Relaxed structures from a DFT study of an N dangling bond (backed by two Si) near the interface of Si3N4 on Si(001)

They can include metastable forms and reference structures, such as a clean host or a free molecule. Learned potentials proposed many of the starting structures, and made any amorphous part.

A reaction's end (H17N72Si163, net moment 1 μB), relaxed in r2SCAN:
252
Lattice="11.5491 0 0 0 11.5491 0 0.5542 0.4135 28.1478" pbc="T T T"
N 6.875 3.528 0.036
Si 6.57 8.947 0.019
N 11.423 5.017 0.112
N 6.579 10.637 0.133
H 0.089 6 0.236
N 4.045 3.915 0.466
N 4.166 0.227 0.576
Si 9.724 0.447 0.791
Si 9.931 4.552 0.971
Si 9.728 8.468 0.953
Si 2.486 3.445 1.137
Si 5.646 3.792 1.211
Si 2.559 11.516 1.229
Si 2.821 7.72 1.321
Si 5.655 11.408 1.405
Si 5.219 7.836 1.534
Si 9.968 2.361 2.223
Si 2.131 5.66 2.342
Si 9.773 6.389 2.378
Si 5.885 5.808 2.502
Si 9.635 10.191 2.491
Si 5.998 1.912 2.578
Si 2.167 9.63 2.575
Si 2.271 1.8 2.709
Si 5.717 9.671 2.928
Si 8.038 2.159 3.729
Si 0.189 6.049 3.696
Si 0.206 2.143 3.789
Si 7.874 6.048 3.767
Si 0.102 9.88 3.766
Si 3.97 5.769 3.887
Si 7.822 9.848 3.953
Si 4.151 1.928 4.054
Si 3.841 9.736 4.218
Si 0.183 4.108 5.114
Si 7.929 4.08 5.119
Si 0.167 7.922 5.144
Si 0.165 0.221 5.198
Si 7.896 0.269 5.23
Si 7.853 7.883 5.243
Si 4.048 3.926 5.304
Si 3.954 7.696 5.319
Si 4.006 0.119 5.497
Si 9.828 4.059 6.519
Si 9.809 0.179 6.604
Si 2.065 4.03 6.565
Si 6.022 4.031 6.563
Si 2.022 7.85 6.612
Si 5.932 7.84 6.602
Si 9.808 7.86 6.553
Si 2.013 0.203 6.69
Si 6.013 0.185 6.687
Si 9.811 2.151 7.92
Si 9.811 5.95 7.939
Si 5.976 2.145 7.982
Si 2.038 2.153 7.988
Si 2.055 5.934 7.96
Si 5.966 5.931 7.962
Si 2.068 9.77 7.977
Si 5.972 9.757 7.978
Si 9.806 9.77 7.955
Si 4.008 2.156 9.296
Si 7.908 2.151 9.319
Si 11.685 2.153 9.35
Si 11.71 5.937 9.338
Si 4.007 5.96 9.287
Si 7.887 5.951 9.314
Si 7.885 9.74 9.343
Si 4.019 9.775 9.308
Si 11.715 9.747 9.354
Si 4.015 0.187 10.595
Si 7.889 0.185 10.606
Si 11.716 0.179 10.626
Si 3.996 4.072 10.68
Si 7.877 4.066 10.715
Si 11.716 4.064 10.741
Si 4.013 7.849 10.7
Si 7.871 7.822 10.742
Si 11.728 7.822 10.749
Si 5.947 0.225 11.924
Si 2.103 0.208 11.959
Si 5.911 4.09 12.043
Si 9.799 11.676 11.969
Si 2.11 4.085 12.097
Si 9.796 4.077 12.09
Si 2.119 7.833 12.125
Si 5.916 7.83 12.101
Si 9.797 7.787 12.111
Si 5.878 2.13 13.31
Si 9.805 2.065 13.265
Si 2.071 9.86 13.331
Si 5.975 9.87 13.276
Si 2.144 2.109 13.35
Si 9.798 9.764 13.355
Si 2.14 5.934 13.604
Si 5.88 5.916 13.561
Si 9.803 5.92 13.593
Si 7.849 2.027 14.528
Si 11.729 2.033 14.596
Si 4.044 10.024 14.576
Si 7.862 9.74 14.677
Si 11.709 9.78 14.721
Si 4.022 2.203 14.794
Si 7.811 5.847 14.92
Si 11.762 5.93 14.991
Si 4.025 5.928 15.119
Si 7.854 11.723 15.915
Si 4.12 8.221 15.973
Si 11.635 11.735 16.017
Si 4.014 0.287 16.121
Si 7.87 3.745 16.079
Si 11.722 3.799 16.101
Si 7.784 7.867 16.142
Si 11.841 7.982 16.252
Si 3.999 3.812 16.583
H 9.609 9.79 17.115
Si 9.681 0.68 17.29
Si 9.801 3.158 17.286
Si 9.745 8.307 17.323
Si 2.366 8.687 17.408
Si 6.032 11.704 17.393
Si 1.991 11.798 17.406
Si 5.915 8.526 17.458
Si 6.179 3.215 17.653
Si 1.812 3.318 17.747
N 6.087 10.129 18.152
N 2.095 10.255 18.24
N 6.29 1.548 18.45
N 1.623 1.65 18.475
N 2.776 7.445 18.554
N 5.663 7.365 18.717
H 6.387 6.654 18.784
N 9.811 3.999 18.87
N 6.656 4.334 18.942
N 1.345 4.538 18.945
H 11.601 7.181 18.91
H 6.727 10.092 18.953
N 4.028 5.101 19.431
Si 4.191 6.837 19.411
N 11.137 9.901 19.439
Si 9.926 11.156 19.415
Si 1.364 7.346 19.567
Si 9.829 8.724 19.632
Si 8.231 4.064 19.674
Si 11.341 4.254 19.762
Si 1.26 10.172 19.802
Si 0.785 1.367 20.066
N 8.75 10.08 20.13
N 10.661 0.893 20.206
Si 6.417 1.668 20.23
Si 5.372 4.292 20.194
Si 2.483 4.913 20.275
H 10.037 1.673 20.381
N 7.828 2.617 20.612
N 1.63 8.749 20.552
N 5.108 2.696 20.693
N 0.51 2.932 20.657
N 1.784 6.359 20.836
N 1.581 11.548 20.809
N 9.3 7.761 20.986
H 6.117 8.632 21.049
N 8.403 5.047 21.083
N 4.196 7.173 21.178
N 10.964 5.076 21.266
N 5.987 0.539 21.493
Si 2.645 7.799 21.525
H 6.518 5.798 21.594
Si 8.324 9.215 21.606
N 5.792 5.095 21.668
Si 9.604 6.153 21.679
N 6.613 9.198 21.736
N 3.102 4.377 21.814
Si 11.255 3.492 22.046
Si 8.299 3.589 21.994
N 3.962 10.341 22.016
Si 4.872 1.755 22.141
Si 4.295 5.706 22.212
Si 2.716 11.424 22.22
N 3.161 1.573 22.343
Si 5.599 10.526 22.26
N 9.789 2.784 22.381
H 11.613 8.751 22.468
Si 2.514 3.095 22.825
H 11.031 11.554 22.806
N 11.327 7.968 23.046
N 2.441 8.075 23.12
N 0.826 3.05 23.219
N 8.973 9.534 23.228
N 9.298 6.417 23.414
N 7.994 3.81 23.708
N 5.437 2.005 23.806
Si 9.835 8.086 23.819
N 2.056 10.85 23.815
N 10.876 11.539 23.814
N 8.225 0.945 23.853
Si 9.107 2.411 23.9
N 4.231 5.938 23.92
Si 1.132 7.439 23.932
N 6.1 10.789 24
N 1.37 5.792 24.096
Si 9.219 11.078 24.166
H 4.439 7.928 24.266
Si 2.704 9.289 24.274
Si 6.586 0.849 24.423
N 3.085 3.519 24.372
H 0.597 5.282 24.507
Si 8.397 5.33 24.47
Si 2.833 5.194 24.739
Si 11.988 2.745 24.838
N 4.301 8.806 24.758
Si 0.783 11.537 24.772
N 7.05 6.3 24.891
Si 5.505 5.628 25.018
N 10.278 2.518 25.072
Si 4.473 2.779 25.051
N 1.424 8.445 25.32
Si 5.568 9.774 25.274
N 1.281 1.485 25.546
N 10.11 8.389 25.551
N 5.25 4.12 25.785
N 11.949 4.084 25.91
N 8.818 10.834 25.854
N 9.119 4.894 26.012
N 6.587 1.007 26.184
Si 10.308 3.729 26.244
Si 11.682 9.032 26.246
N 11.87 10.717 26.154
N 3.928 1.725 26.314
N 7 8.83 26.299
Si 8.835 9.22 26.345
Si 6.776 7.068 26.448
N 2.825 5.319 26.488
N 4.786 10.571 26.544
N 5.208 6.496 26.584
Si 2.308 1.709 26.93
Si 5.049 0.634 26.99
H 4.026 10.047 26.956
Si 8.01 11.934 27.017
Si 4.453 5.039 27.063
Si 1.427 4.568 27.157
H 10.243 3.27 27.634
Si 8.589 5.086 27.676
N 7.793 6.581 27.707
Si 12.008 11.062 27.822
N 9.043 1.32 27.905
N 2.058 3.171 27.945
H 2.986 8.312 28.041
N 11.625 9.235 28.032
N 2.042 11.877 27.998
H 7.758 2.972 28.11
H 8.402 7.312 28.066
N 8.858 8.999 28.062

A reaction's end (H19N72Si163, net moment 1 μB), relaxed in HSE06:
254
Lattice="11.5491 0 0 0 11.5491 0 0.5542 0.4135 28.1478" pbc="T T T"
N 6.893 3.545 0.045
Si 6.51 8.973 0.041
N 11.446 4.994 0.103
N 6.549 10.668 0.148
N 4.052 3.937 0.451
N 4.145 0.263 0.595
Si 9.743 0.448 0.758
Si 9.953 4.548 0.95
Si 9.656 8.496 1.004
Si 2.494 3.449 1.116
Si 5.649 3.813 1.201
Si 2.538 11.519 1.234
Si 2.79 7.723 1.336
Si 5.628 11.434 1.424
Si 5.18 7.847 1.554
Si 9.973 2.356 2.222
Si 2.115 5.654 2.329
Si 9.76 6.387 2.383
Si 5.873 5.819 2.503
Si 9.625 10.214 2.538
Si 5.99 1.935 2.58
Si 2.158 9.636 2.589
Si 2.267 1.812 2.703
Si 5.697 9.687 2.938
Si 8.035 2.167 3.726
Si 0.181 6.047 3.691
Si 0.206 2.151 3.79
Si 7.864 6.05 3.768
Si 0.098 9.884 3.781
Si 3.952 5.771 3.879
Si 7.799 9.874 3.973
Si 4.143 1.938 4.055
Si 3.825 9.744 4.233
Si 0.173 4.114 5.118
Si 7.921 4.084 5.121
Si 0.163 7.919 5.147
Si 0.161 0.231 5.204
Si 7.883 0.29 5.245
Si 7.848 7.89 5.241
Si 4.038 3.934 5.303
Si 3.948 7.696 5.313
Si 3.999 0.131 5.5
Si 9.82 4.062 6.52
Si 9.803 0.186 6.607
Si 2.058 4.034 6.566
Si 6.013 4.033 6.561
Si 2.02 7.85 6.611
Si 5.924 7.844 6.596
Si 9.803 7.862 6.551
Si 2.008 0.21 6.694
Si 6.002 0.196 6.695
Si 9.805 2.155 7.922
Si 9.805 5.952 7.938
Si 2.031 2.158 7.991
Si 5.967 2.154 7.987
Si 2.051 5.936 7.958
Si 5.961 5.934 7.956
Si 2.065 9.771 7.973
Si 5.967 9.759 7.973
Si 9.802 9.772 7.952
Si 4 2.159 9.299
Si 7.901 2.153 9.318
Si 11.707 5.939 9.333
Si 4.004 5.962 9.283
Si 7.88 5.952 9.309
Si 7.879 9.739 9.337
Si 11.712 9.746 9.349
Si 4.015 9.774 9.304
Si 11.68 2.154 9.351
Si 4.012 0.185 10.592
Si 7.884 0.184 10.599
Si 11.713 0.176 10.623
Si 3.993 4.075 10.678
Si 7.872 4.068 10.711
Si 11.716 4.066 10.735
Si 4.01 7.848 10.697
Si 7.866 7.82 10.736
Si 11.724 7.821 10.744
Si 5.944 0.22 11.92
Si 2.1 0.202 11.954
Si 5.908 4.088 12.039
Si 9.793 11.67 11.959
Si 2.108 4.083 12.094
Si 9.796 4.079 12.075
Si 2.116 7.83 12.119
Si 5.914 7.826 12.097
Si 9.791 7.784 12.101
Si 9.81 2.066 13.244
Si 2.147 2.103 13.346
Si 5.877 2.126 13.304
Si 9.787 9.758 13.347
Si 2.068 9.853 13.327
Si 5.974 9.865 13.274
Si 2.138 5.932 13.599
Si 5.879 5.911 13.557
Si 9.8 5.916 13.58
Si 7.86 2.033 14.504
Si 11.724 2.026 14.579
Si 4.043 10.012 14.569
Si 7.858 9.733 14.678
Si 11.699 9.773 14.705
Si 4.025 2.188 14.789
Si 7.814 5.836 14.91
Si 11.755 5.924 14.976
Si 4.025 5.92 15.114
Si 7.867 11.736 15.89
Si 4.12 8.213 15.975
Si 11.636 11.727 15.999
Si 4.019 0.268 16.12
Si 7.871 3.734 16.07
Si 11.715 3.791 16.083
Si 7.785 7.85 16.139
Si 11.828 7.974 16.236
Si 3.999 3.804 16.568
H 9.604 9.799 17.112
Si 9.688 0.674 17.274
Si 9.801 3.146 17.278
Si 9.742 8.313 17.317
Si 2.343 8.669 17.385
Si 6.058 11.71 17.358
Si 1.986 11.776 17.38
Si 5.924 8.513 17.451
Si 6.177 3.211 17.644
Si 1.809 3.307 17.713
N 6.19 10.127 18.087
N 2.075 10.231 18.218
N 6.285 1.548 18.443
N 1.628 1.642 18.438
N 2.746 7.434 18.542
N 5.64 7.392 18.748
H 6.336 6.652 18.788
H 6.911 10.094 18.816
N 9.812 3.985 18.861
N 6.66 4.332 18.931
N 1.343 4.512 18.921
H 11.578 7.194 18.864
N 4.022 5.12 19.413
Si 4.155 6.864 19.43
N 11.152 9.882 19.421
Si 9.949 11.139 19.391
Si 1.339 7.333 19.536
H 4.477 9.819 19.494
Si 9.851 8.71 19.633
Si 8.233 4.056 19.667
Si 11.34 4.237 19.752
Si 1.268 10.133 19.784
Si 0.804 1.365 20.01
H 4.128 9.646 20.128
N 8.782 10.067 20.13
N 10.698 0.865 20.186
Si 6.415 1.688 20.208
Si 5.375 4.324 20.178
Si 2.48 4.893 20.245
H 10.079 1.633 20.416
N 7.833 2.61 20.608
N 0.52 2.915 20.639
N 1.605 8.71 20.569
N 5.135 2.727 20.697
N 1.642 11.546 20.742
N 1.693 6.3 20.799
N 9.352 7.765 21.01
H 6.184 8.779 20.962
N 8.404 5.041 21.075
N 4.081 7.173 21.198
N 10.949 5.039 21.263
N 5.933 0.545 21.472
N 5.788 5.149 21.63
H 6.525 5.836 21.574
Si 2.48 7.657 21.588
Si 8.383 9.223 21.628
Si 9.608 6.14 21.686
N 6.656 9.249 21.732
N 3.118 4.377 21.78
Si 11.259 3.461 22.032
Si 8.321 3.582 21.986
Si 4.893 1.805 22.145
Si 4.287 5.718 22.204
Si 2.655 11.552 22.187
N 3.183 1.624 22.292
N 3.99 10.395 22.28
Si 5.718 10.578 22.322
N 9.795 2.747 22.364
H 11.673 8.77 22.593
Si 2.514 3.127 22.806
H 11.018 11.53 22.854
N 0.835 3.02 23.201
N 2.429 8.13 23.175
N 11.408 8.062 23.259
N 8.987 9.54 23.251
N 9.318 6.429 23.407
Si 3.23 9.549 23.593
N 8.03 3.818 23.696
N 2.047 10.877 23.701
N 5.445 2.009 23.81
N 8.238 0.954 23.879
Si 9.13 2.413 23.9
N 1.477 5.795 23.941
N 4.246 5.901 23.903
Si 9.856 8.095 23.883
N 10.876 11.527 23.86
N 6.154 10.815 24.035
Si 1.202 7.478 24.175
Si 9.225 11.074 24.207
H 0.668 5.279 24.25
N 3.087 3.487 24.36
Si 6.61 0.886 24.46
Si 8.426 5.341 24.466
N 4.42 8.878 24.635
Si 2.848 5.171 24.711
Si 12.012 2.704 24.829
Si 0.811 11.442 24.772
N 7.069 6.291 24.895
Si 5.515 5.631 24.991
N 10.297 2.529 25.067
Si 4.474 2.777 25.061
H 4.084 8.052 25.111
Si 5.646 9.797 25.328
N 1.265 1.416 25.555
N 9.995 8.374 25.612
N 5.264 4.123 25.774
N 1.23 7.852 25.78
N 11.993 4.073 25.863
N 8.804 10.857 25.897
N 9.146 4.908 26.005
N 11.986 10.538 26.126
N 6.586 1.036 26.209
Si 10.352 3.757 26.221
N 3.924 1.705 26.308
N 6.977 8.849 26.322
Si 11.64 8.856 26.347
Si 6.779 7.07 26.435
Si 8.796 9.245 26.395
N 2.849 5.282 26.46
N 5.195 6.518 26.54
N 4.832 10.561 26.603
H 3.919 10.159 26.764
Si 2.3 1.685 26.932
Si 8 0.41 27.049
Si 5.053 0.64 27.018
Si 4.46 5.042 27.039
Si 1.445 4.559 27.127
H 10.276 3.286 27.616
Si 8.6 5.099 27.662
N 7.782 6.586 27.701
Si 12.004 11.005 27.777
N 9.028 1.344 27.942
N 2.064 3.162 27.935
N 2.024 11.862 28.006
H 7.784 2.991 28.138
H 12.069 6.414 28.127
H 8.359 7.33 28.083
H 2.948 8.316 28.061
N 8.791 9.02 28.116
N 11.535 9.26 28.099

A reaction's end (H19N72Si163, net moment 1 μB), relaxed in HSE06:
254
Lattice="11.5491 0 0 0 11.5491 0 0.5542 0.4135 28.1478" pbc="T T T"
N 6.868 3.53 0.036
Si 6.556 8.941 0.029
N 11.412 5.007 0.11
N 6.547 10.629 0.12
H 0.09 5.981 0.258
N 4.044 3.94 0.468
N 4.154 0.222 0.573
Si 9.707 0.45 0.801
Si 9.924 4.547 0.98
Si 9.715 8.47 0.961
Si 2.489 3.46 1.144
Si 5.644 3.799 1.214
Si 2.547 11.519 1.235
Si 2.821 7.721 1.347
Si 5.64 11.406 1.409
Si 5.214 7.83 1.554
Si 9.962 2.361 2.218
Si 2.129 5.657 2.347
Si 9.773 6.387 2.37
Si 5.888 5.804 2.511
Si 9.632 10.201 2.483
Si 5.989 1.912 2.574
Si 2.169 9.639 2.583
Si 2.268 1.804 2.704
Si 5.716 9.675 2.932
Si 8.033 2.156 3.725
Si 0.185 6.051 3.7
Si 0.199 2.145 3.787
Si 7.878 6.048 3.772
Si 0.101 9.88 3.768
Si 3.968 5.769 3.888
Si 7.826 9.846 3.954
Si 4.146 1.927 4.056
Si 3.842 9.735 4.225
Si 0.18 4.106 5.109
Si 7.929 4.075 5.116
Si 0.168 7.922 5.141
Si 0.164 0.221 5.194
Si 7.894 0.267 5.227
Si 7.854 7.883 5.241
Si 4.047 3.925 5.302
Si 3.95 7.697 5.316
Si 4.005 0.122 5.498
Si 9.826 4.055 6.517
Si 9.809 0.177 6.602
Si 2.061 4.029 6.562
Si 6.02 4.029 6.56
Si 2.022 7.844 6.612
Si 5.93 7.836 6.598
Si 9.81 7.856 6.553
Si 2.011 0.201 6.689
Si 6.014 0.184 6.686
Si 9.81 2.148 7.917
Si 9.811 5.946 7.937
Si 5.977 2.146 7.98
Si 2.037 2.152 7.986
Si 2.053 5.929 7.958
Si 5.967 5.929 7.958
Si 2.066 9.765 7.974
Si 5.971 9.752 7.974
Si 9.805 9.765 7.952
Si 7.908 2.148 9.317
Si 11.685 2.149 9.349
Si 4.007 2.152 9.293
Si 7.885 5.946 9.312
Si 11.71 5.929 9.337
Si 4.007 5.954 9.284
Si 7.883 9.736 9.34
Si 4.018 9.771 9.305
Si 11.715 9.742 9.352
Si 4.015 0.183 10.593
Si 7.889 0.181 10.601
Si 11.715 0.173 10.624
Si 3.997 4.068 10.68
Si 7.878 4.064 10.714
Si 11.715 4.058 10.742
Si 4.013 7.843 10.698
Si 7.87 7.816 10.74
Si 11.726 7.814 10.747
Si 5.948 0.22 11.92
Si 2.102 0.202 11.955
Si 5.912 4.082 12.043
Si 9.797 11.67 11.964
Si 2.111 4.076 12.096
Si 9.795 4.07 12.088
Si 2.118 7.827 12.122
Si 5.916 7.824 12.1
Si 9.795 7.78 12.107
Si 5.88 2.122 13.313
Si 9.804 2.058 13.263
Si 2.072 9.854 13.328
Si 5.976 9.867 13.275
Si 2.146 2.099 13.352
Si 9.796 9.757 13.35
Si 2.139 5.927 13.6
Si 5.879 5.908 13.561
Si 9.802 5.914 13.591
Si 7.853 2.019 14.526
Si 11.725 2.026 14.589
Si 4.046 10.018 14.57
Si 7.863 9.736 14.673
Si 11.706 9.777 14.711
Si 4.025 2.185 14.793
Si 7.813 5.837 14.917
Si 11.761 5.922 14.985
Si 4.023 5.917 15.115
Si 7.859 11.718 15.919
Si 4.115 8.216 15.97
Si 11.641 11.728 16.011
Si 4.013 0.271 16.13
Si 7.867 3.733 16.08
Si 11.719 3.788 16.098
Si 7.787 7.862 16.136
Si 11.841 7.977 16.242
Si 3.995 3.798 16.573
H 9.621 9.804 17.122
Si 9.69 0.676 17.282
Si 9.8 3.147 17.284
Si 9.749 8.314 17.307
Si 5.918 8.5 17.444
Si 2.353 8.679 17.396
Si 6.039 11.707 17.379
Si 1.983 11.788 17.395
Si 6.172 3.209 17.649
Si 1.809 3.304 17.735
N 6.122 10.118 18.15
N 2.081 10.245 18.241
N 6.283 1.545 18.459
N 1.626 1.638 18.476
N 2.764 7.426 18.54
H 6.35 6.602 18.737
N 5.661 7.348 18.716
N 9.81 3.99 18.871
N 6.653 4.329 18.942
N 1.342 4.519 18.942
H 11.585 7.19 18.89
H 6.852 10.08 18.871
H 4.543 9.798 19.331
N 4.023 5.102 19.432
Si 4.179 6.84 19.405
N 11.136 9.881 19.445
Si 9.938 11.146 19.398
Si 1.356 7.332 19.537
Si 9.828 8.71 19.618
Si 8.232 4.063 19.67
Si 11.336 4.24 19.758
Si 1.25 10.148 19.789
Si 0.791 1.361 20.045
N 8.756 10.071 20.116
N 10.681 0.863 20.215
Si 6.419 1.692 20.22
Si 5.373 4.302 20.188
Si 2.478 4.898 20.26
H 10.062 1.642 20.411
N 1.639 8.729 20.544
N 7.828 2.623 20.614
N 5.11 2.707 20.702
N 0.509 2.919 20.655
N 1.747 6.332 20.816
N 1.604 11.533 20.802
H 4.01 10.184 20.92
N 9.303 7.761 20.989
H 6.135 8.689 21.036
N 8.401 5.048 21.082
N 4.158 7.171 21.179
N 10.954 5.059 21.266
N 5.997 0.569 21.509
Si 2.582 7.722 21.526
H 6.526 5.791 21.596
Si 8.358 9.219 21.599
N 5.787 5.105 21.66
Si 9.602 6.149 21.684
N 6.633 9.235 21.736
N 3.099 4.376 21.807
N 3.998 10.403 21.926
Si 11.253 3.482 22.041
Si 8.311 3.59 21.991
Si 4.89 1.795 22.158
Si 4.289 5.702 22.206
Si 2.661 11.478 22.231
Si 5.708 10.582 22.301
N 3.175 1.58 22.359
N 9.79 2.768 22.374
H 11.601 8.737 22.474
Si 2.51 3.111 22.83
H 11.021 11.574 22.81
N 11.312 7.955 23.047
N 2.414 8.081 23.112
N 0.828 3.049 23.213
N 8.977 9.542 23.227
N 9.285 6.419 23.415
N 8.008 3.807 23.701
N 5.443 2.027 23.818
Si 9.822 8.084 23.823
N 2.088 10.848 23.802
N 10.888 11.533 23.817
N 8.228 0.946 23.868
Si 9.117 2.412 23.9
N 4.225 5.943 23.912
Si 1.112 7.429 23.936
N 6.07 10.819 24.01
N 1.371 5.79 24.104
Si 9.229 11.08 24.183
H 4.426 7.93 24.252
Si 2.667 9.26 24.306
Si 6.593 0.879 24.45
N 3.084 3.523 24.373
H 0.612 5.276 24.541
Si 8.397 5.323 24.477
Si 2.837 5.197 24.748
N 4.296 8.832 24.698
Si 11.998 2.751 24.838
Si 0.797 11.547 24.774
N 7.045 6.287 24.892
Si 5.494 5.635 25.018
N 10.291 2.525 25.064
Si 4.466 2.787 25.068
N 1.403 8.447 25.317
Si 5.562 9.77 25.289
N 1.297 1.489 25.535
N 10.098 8.402 25.546
N 5.232 4.134 25.788
N 11.955 4.087 25.905
N 8.803 10.832 25.856
N 9.12 4.888 26.011
N 11.886 10.722 26.146
N 6.578 1.006 26.192
Si 10.314 3.727 26.249
N 3.928 1.721 26.314
N 6.983 8.832 26.284
Si 11.66 9.046 26.252
Si 6.771 7.066 26.444
Si 8.819 9.221 26.351
N 2.819 5.332 26.49
N 4.76 10.572 26.53
N 5.195 6.51 26.565
Si 2.311 1.712 26.941
Si 5.042 0.627 27.003
H 4.036 10.036 26.985
Si 7.999 11.93 27.035
Si 4.444 5.055 27.07
Si 1.425 4.566 27.164
H 10.255 3.244 27.63
Si 8.586 5.081 27.679
N 7.79 6.579 27.695
Si 11.994 11.076 27.824
N 9.03 1.316 27.907
N 2.071 3.176 27.94
N 11.597 9.253 28.019
N 2.033 11.883 27.998
H 7.76 2.977 28.128
H 8.385 7.312 28.069
H 2.994 8.319 28.065
N 8.84 8.994 28.059
